Relaxed structures from a DFT study of HNEt2 adsorbed on α-quartz SiO2(0001) with 9.7 geminal silanols per nm²

They can include metastable forms and reference structures, such as a clean host or a free molecule. Learned potentials proposed many of the starting structures, and made any amorphous part.

A slab (C4H39NO84Si35), relaxed in r2SCAN+rVV10 with the first 56 atoms held:
163
Lattice="12.8783 0 0 -6.4392 11.153 0 0 0 30" pbc="T T F"
O 4.898 0.035 5
H 0.004 0.703 5.009
O 0.299 1.628 5
H 8.283 2.296 5.009
O 8.578 3.221 5
H 3.683 3.89 5.009
O 3.978 4.815 5
H -0.916 5.483 5.009
O -0.621 6.408 5
H 7.363 7.076 5.009
O 7.658 8.001 5
H 2.764 8.669 5.009
O 3.058 9.595 5
H -1.836 10.263 5.009
H 6.634 0.006 5.192
H 2.035 1.599 5.192
H 10.314 3.192 5.192
H 5.714 4.786 5.192
H 1.115 6.379 5.192
H -3.485 7.972 5.192
H 4.794 9.565 5.192
O 7.541 0.274 5.441
O 2.942 1.867 5.441
O -1.658 3.46 5.441
O 6.621 5.053 5.441
O 2.022 6.647 5.441
O -2.578 8.24 5.441
O 5.701 9.833 5.441
Si 4.106 0.968 6.098
Si -0.493 2.562 6.098
Si 7.786 4.155 6.098
Si 3.187 5.748 6.098
Si -1.413 7.341 6.098
Si 6.866 8.935 6.098
Si 2.267 10.528 6.098
O 9.677 0.513 6.697
O 5.077 2.107 6.697
O 0.478 3.7 6.697
O 8.757 5.293 6.697
O 4.157 6.887 6.697
O -0.442 8.48 6.697
O -5.042 10.073 6.697
O -0.869 1.538 7.291
O 7.41 3.131 7.291
O 2.81 4.724 7.291
O -1.789 6.317 7.291
O 6.49 7.911 7.291
O 1.891 9.504 7.291
O -2.709 11.097 7.291
Si 10.744 0.739 7.89
Si 6.144 2.333 7.89
Si 1.545 3.926 7.89
Si -3.054 5.519 7.89
Si 5.224 7.113 7.89
Si 0.625 8.706 7.89
Si -3.974 10.299 7.89
O 6.611 0.91 8.479
O 2.011 2.506 8.488
O 10.302 4.103 8.492
O 5.727 5.691 8.456
O 1.092 7.288 8.497
O -3.499 8.887 8.502
O 4.771 10.469 8.484
O 10.076 1.58 9.099
O 5.458 3.162 9.089
O 0.865 4.76 9.096
O 9.144 6.358 9.091
O 4.548 7.939 9.099
O -0.058 9.539 9.094
O -4.662 11.142 9.092
Si 1.74 1.481 9.707
Si 10.037 3.074 9.71
Si 5.42 4.665 9.664
Si 0.813 6.251 9.707
Si -3.771 7.846 9.71
Si 4.501 9.436 9.697
Si -0.099 11.033 9.692
O 3.951 4.908 10.276
O 4.891 0.082 10.377
O 0.308 1.714 10.417
O 8.577 3.285 10.377
O -0.643 6.447 10.377
O 7.649 8.053 10.377
O 3.041 9.63 10.361
O 7.487 0.124 10.804
O 2.895 1.716 10.816
O -1.705 3.319 10.835
O 6.532 4.882 10.814
O 1.942 6.481 10.843
O -2.635 8.07 10.84
O 5.642 9.676 10.817
Si 3.271 5.794 11.442
Si 4.185 1.028 11.482
Si -0.411 2.65 11.531
Si 7.844 4.223 11.472
Si -1.348 7.362 11.51
Si 6.938 8.99 11.485
Si 2.34 10.583 11.464
O 9.867 0.513 11.953
O 5.257 2.121 11.986
O 8.87 5.358 11.966
O 4.331 6.897 11.956
O -0.27 8.443 12.031
O -4.868 10.081 11.994
O 0.641 3.735 12.084
O 2.905 4.881 12.715
O 3.729 0.208 12.8
O -0.895 1.796 12.818
O 7.411 3.389 12.791
O -1.815 6.516 12.804
O 6.477 8.164 12.796
O 1.88 9.776 12.784
Si 10.742 0.868 13.271
Si 6.167 2.479 13.277
Si 1.612 4.116 13.335
Si -3.105 5.663 13.281
Si 5.218 7.259 13.262
Si 0.661 8.842 13.296
Si -3.958 10.452 13.284
O 6.908 1.225 13.988
O 10.344 4.375 14.044
O 5.951 6.015 13.996
O 1.435 7.638 14.037
O -3.224 9.215 14.023
O 5.054 10.778 13.989
O 2.281 2.848 14.104
H 9.947 3.487 14.104
H 1.117 6.696 14.149
H 0.59 0.018 14.243
H 6.503 0.35 14.159
H 8.81 1.496 14.223
H 1.891 1.954 14.176
H 5.55 5.139 14.161
H 3.321 7.974 14.227
H -3.623 8.328 14.159
H 4.647 9.904 14.159
O 1.546 0.205 14.28
O 9.761 1.712 14.274
H 4.285 3.172 14.275
O 5.241 3.36 14.3
O 0.863 5.133 14.328
H 7.926 6.445 14.265
O 8.88 6.639 14.259
O 4.281 8.155 14.26
H -1.225 9.559 14.275
O -0.27 9.75 14.298
H -0.407 2.578 15.28
H 0.522 4.917 15.326
H -1.062 6.844 15.44
C -0.556 2.412 16.348
H -1.929 4.74 16.386
C -1.27 6.775 16.509
H -0.28 1.382 16.575
H 11.258 2.523 16.552
N 0.124 4.767 16.73
H -2.26 7.195 16.686
H 1.352 3.125 17.029
C -1.219 5.329 16.965
H -0.538 7.392 17.036
C 0.295 3.367 17.163
H 0.796 5.342 17.232
H -1.486 5.24 18.027
H 0.062 3.267 18.232

A slab (C4H39NO84Si35), relaxed in r2SCAN+rVV10 with the first 56 atoms held:
163
Lattice="12.8783 0 0 -6.4392 11.153 0 0 0 30" pbc="T T F"
O 4.898 0.035 5
H 0.004 0.703 5.009
O 0.299 1.628 5
H 8.283 2.296 5.009
O 8.578 3.221 5
H 3.683 3.89 5.009
O 3.978 4.815 5
H -0.916 5.483 5.009
O -0.621 6.408 5
H 7.363 7.076 5.009
O 7.658 8.001 5
H 2.764 8.669 5.009
O 3.058 9.595 5
H -1.836 10.263 5.009
H 6.634 0.006 5.192
H 2.035 1.599 5.192
H 10.314 3.192 5.192
H 5.714 4.786 5.192
H 1.115 6.379 5.192
H -3.485 7.972 5.192
H 4.794 9.565 5.192
O 7.541 0.274 5.441
O 2.942 1.867 5.441
O -1.658 3.46 5.441
O 6.621 5.053 5.441
O 2.022 6.647 5.441
O -2.578 8.24 5.441
O 5.701 9.833 5.441
Si 4.106 0.968 6.098
Si -0.493 2.562 6.098
Si 7.786 4.155 6.098
Si 3.187 5.748 6.098
Si -1.413 7.341 6.098
Si 6.866 8.935 6.098
Si 2.267 10.528 6.098
O 9.677 0.513 6.697
O 5.077 2.107 6.697
O 0.478 3.7 6.697
O 8.757 5.293 6.697
O 4.157 6.887 6.697
O -0.442 8.48 6.697
O -5.042 10.073 6.697
O -0.869 1.538 7.291
O 7.41 3.131 7.291
O 2.81 4.724 7.291
O -1.789 6.317 7.291
O 6.49 7.911 7.291
O 1.891 9.504 7.291
O -2.709 11.097 7.291
Si 10.744 0.739 7.89
Si 6.144 2.333 7.89
Si 1.545 3.926 7.89
Si -3.054 5.519 7.89
Si 5.224 7.113 7.89
Si 0.625 8.706 7.89
Si -3.974 10.299 7.89
O 4.823 10.47 8.441
O 6.598 0.912 8.5
O 2.023 2.519 8.514
O 10.289 4.093 8.478
O 5.692 5.693 8.486
O 1.086 7.285 8.485
O -3.493 8.886 8.498
O 10.071 1.563 9.101
O 5.461 3.167 9.093
O 0.853 4.772 9.09
O 9.165 6.362 9.103
O 4.526 7.942 9.081
O -0.055 9.539 9.098
O -4.656 11.14 9.089
Si 4.49 9.448 9.644
Si 1.751 1.472 9.717
Si 10.023 3.062 9.693
Si 5.419 4.659 9.696
Si 0.821 6.263 9.708
Si -3.754 7.855 9.715
Si -0.113 11.029 9.712
O 3.018 9.72 10.229
O 4.871 0.057 10.392
O 0.293 1.68 10.387
O 8.562 3.255 10.354
O 3.97 4.856 10.381
O -0.604 6.499 10.434
O 7.659 8.062 10.374
O 7.455 0.12 10.844
O -1.713 3.312 10.81
O 6.567 4.896 10.809
O 1.984 6.502 10.805
O -2.623 8.1 10.848
O 5.59 9.649 10.807
O 2.884 1.68 10.855
Si 2.358 10.59 11.418
Si 4.166 0.966 11.53
Si -0.42 2.628 11.485
Si 7.857 4.194 11.465
Si 3.269 5.814 11.479
Si -1.315 7.447 11.545
Si 6.904 8.994 11.457
O 9.858 0.547 11.923
O -4.962 10.149 11.942
O 0.654 3.718 11.993
O 8.944 5.281 11.954
O 4.351 6.898 11.978
O 5.241 2.037 12.067
O -0.272 8.528 12.107
O 2.035 9.655 12.678
O 3.673 0.109 12.817
O -0.895 1.817 12.802
O 7.404 3.374 12.776
O 2.806 5.007 12.802
O -1.823 6.596 12.833
O 6.492 8.169 12.788
Si 10.719 0.905 13.247
Si 6.196 2.435 13.319
Si 1.557 4.1 13.285
Si -3.067 5.66 13.264
Si 5.246 7.258 13.277
Si 0.725 8.948 13.345
Si -4.105 10.482 13.269
O 2.291 2.87 14.034
O -2.337 4.43 14.024
O 5.999 6.008 13.988
H -3.969 8.261 14.032
O 5.015 10.812 13.98
O 6.956 1.241 14.072
H 0.998 6.77 14.149
O 1.41 7.649 14.069
O -3.663 9.188 14.129
H 4.613 9.937 14.146
H 6.688 0.242 14.173
O 1.458 0.339 14.219
H 8.814 1.596 14.229
O 9.775 1.796 14.239
H 1.872 1.99 14.16
H 10.142 3.544 14.158
H -0.343 4.806 14.228
H 5.605 5.126 14.153
H 7.876 6.294 14.213
O 8.824 6.534 14.244
H 0.504 0.139 14.25
H 4.318 3.199 14.277
O 5.274 3.376 14.307
O 0.61 5.002 14.274
H 3.359 7.956 14.262
O 4.319 8.136 14.296
O 0.02 9.958 14.344
H -0.899 9.574 15.309
H -1.224 7.3 15.434
H -2.544 9.236 15.57
H 5.143 0.753 15.988
N -1.649 9.216 16.078
H 3.422 0.409 16.245
C -1.306 7.81 16.397
C 4.409 0.4 16.713
H -3.321 7.169 16.826
H -0.31 7.812 16.845
C -1.677 10.164 17.212
C -2.328 7.118 17.275
H -2.066 6.064 17.372
H 4.39 1.103 17.545
H -0.685 10.148 17.669
H -2.4 9.818 17.954
H -2.367 7.545 18.277

A slab (C4H39NO84Si35), relaxed in r2SCAN+rVV10 with the first 56 atoms held:
163
Lattice="12.8783 0 0 -6.4392 11.153 0 0 0 30" pbc="T T F"
O 4.898 0.035 5
H 0.004 0.703 5.009
O 0.299 1.628 5
H 8.283 2.296 5.009
O 8.578 3.221 5
H 3.683 3.89 5.009
O 3.978 4.815 5
H -0.916 5.483 5.009
O -0.621 6.408 5
H 7.363 7.076 5.009
O 7.658 8.001 5
H 2.764 8.669 5.009
O 3.058 9.595 5
H -1.836 10.263 5.009
H 6.634 0.006 5.192
H 2.035 1.599 5.192
H 10.314 3.192 5.192
H 5.714 4.786 5.192
H 1.115 6.379 5.192
H -3.485 7.972 5.192
H 4.794 9.565 5.192
O 7.541 0.274 5.441
O 2.942 1.867 5.441
O -1.658 3.46 5.441
O 6.621 5.053 5.441
O 2.022 6.647 5.441
O -2.578 8.24 5.441
O 5.701 9.833 5.441
Si 4.106 0.968 6.098
Si -0.493 2.562 6.098
Si 7.786 4.155 6.098
Si 3.187 5.748 6.098
Si -1.413 7.341 6.098
Si 6.866 8.935 6.098
Si 2.267 10.528 6.098
O 9.677 0.513 6.697
O 5.077 2.107 6.697
O 0.478 3.7 6.697
O 8.757 5.293 6.697
O 4.157 6.887 6.697
O -0.442 8.48 6.697
O -5.042 10.073 6.697
O -0.869 1.538 7.291
O 7.41 3.131 7.291
O 2.81 4.724 7.291
O -1.789 6.317 7.291
O 6.49 7.911 7.291
O 1.891 9.504 7.291
O -2.709 11.097 7.291
Si 10.744 0.739 7.89
Si 6.144 2.333 7.89
Si 1.545 3.926 7.89
Si -3.054 5.519 7.89
Si 5.224 7.113 7.89
Si 0.625 8.706 7.89
Si -3.974 10.299 7.89
O 4.824 10.47 8.441
O 6.597 0.912 8.502
O 2.024 2.52 8.517
O 10.288 4.093 8.478
O 5.693 5.692 8.483
O 1.089 7.286 8.485
O -3.494 8.886 8.499
O 10.07 1.563 9.101
O 5.461 3.167 9.094
O 0.852 4.773 9.089
O 9.165 6.361 9.103
O 4.526 7.941 9.081
O -0.056 9.538 9.097
O -4.656 11.141 9.089
Si 4.488 9.447 9.642
Si 1.749 1.472 9.717
Si 10.021 3.062 9.693
Si 5.419 4.66 9.693
Si 0.82 6.265 9.707
Si -3.756 7.854 9.715
Si -0.114 11.028 9.713
O 3.016 9.719 10.223
O 4.869 0.057 10.393
O 0.29 1.679 10.386
O 8.56 3.256 10.355
O 3.969 4.857 10.377
O -0.605 6.508 10.43
O 7.654 8.057 10.37
O 7.453 0.116 10.847
O -1.715 3.312 10.81
O 6.565 4.9 10.806
O 1.98 6.499 10.808
O 5.587 9.647 10.808
O 2.88 1.677 10.858
O -2.628 8.1 10.851
Si 2.356 10.582 11.418
Si 4.164 0.964 11.531
Si -0.423 2.626 11.485
Si 7.856 4.199 11.464
Si 3.267 5.812 11.477
Si -1.318 7.448 11.546
Si 6.9 8.987 11.455
O 9.856 0.538 11.925
O -4.961 10.139 11.938
O 0.652 3.716 11.993
O 8.942 5.285 11.955
O 4.347 6.897 11.978
O 5.237 2.035 12.071
O -0.282 8.533 12.114
O 2.035 9.639 12.671
O 3.67 0.104 12.819
O -0.898 1.813 12.8
O 7.397 3.383 12.775
O 2.809 5 12.8
O -1.819 6.588 12.829
O 6.488 8.165 12.787
Si 10.718 0.901 13.247
Si 6.199 2.433 13.319
Si 1.557 4.096 13.283
Si -3.064 5.66 13.266
Si 5.241 7.256 13.278
Si 0.72 8.947 13.35
Si -4.11 10.474 13.265
O 2.291 2.862 14.028
O -2.342 4.425 14.022
O 5.992 6.005 13.989
O 5.017 10.81 13.983
O 6.969 1.241 14.062
H 0.992 6.764 14.144
O 1.396 7.648 14.08
H -3.943 8.254 14.052
O -3.662 9.191 14.138
H 4.614 9.935 14.149
H 0.501 0.134 14.25
H 6.71 0.231 14.155
O 1.455 0.334 14.214
H 8.807 1.593 14.214
O 9.77 1.789 14.238
H 1.868 1.984 14.152
H 10.136 3.541 14.158
H -0.336 4.809 14.242
H 5.599 5.125 14.158
H 7.88 6.301 14.212
O 8.828 6.539 14.242
H 4.311 3.201 14.252
O 5.269 3.357 14.318
O 0.618 4.999 14.276
H 3.355 7.956 14.264
O 4.315 8.135 14.297
O 0.039 9.976 14.344
H -0.939 9.818 15.347
H 4.184 0.598 15.584
H -2.573 9.469 15.565
H -0.662 7.354 15.864
N -1.764 9.809 16.104
H -2.386 7.158 16.229
C 4.415 0.061 16.507
H 6.505 0.584 16.6
C -1.419 7.445 16.645
H 3.52 0.081 17.136
C 5.602 0.697 17.2
C -1.452 8.859 17.194
H 5.417 1.764 17.32
H -1.167 6.74 17.437
H -0.484 9.138 17.611
H -2.207 8.968 17.978
H 5.774 0.272 18.19
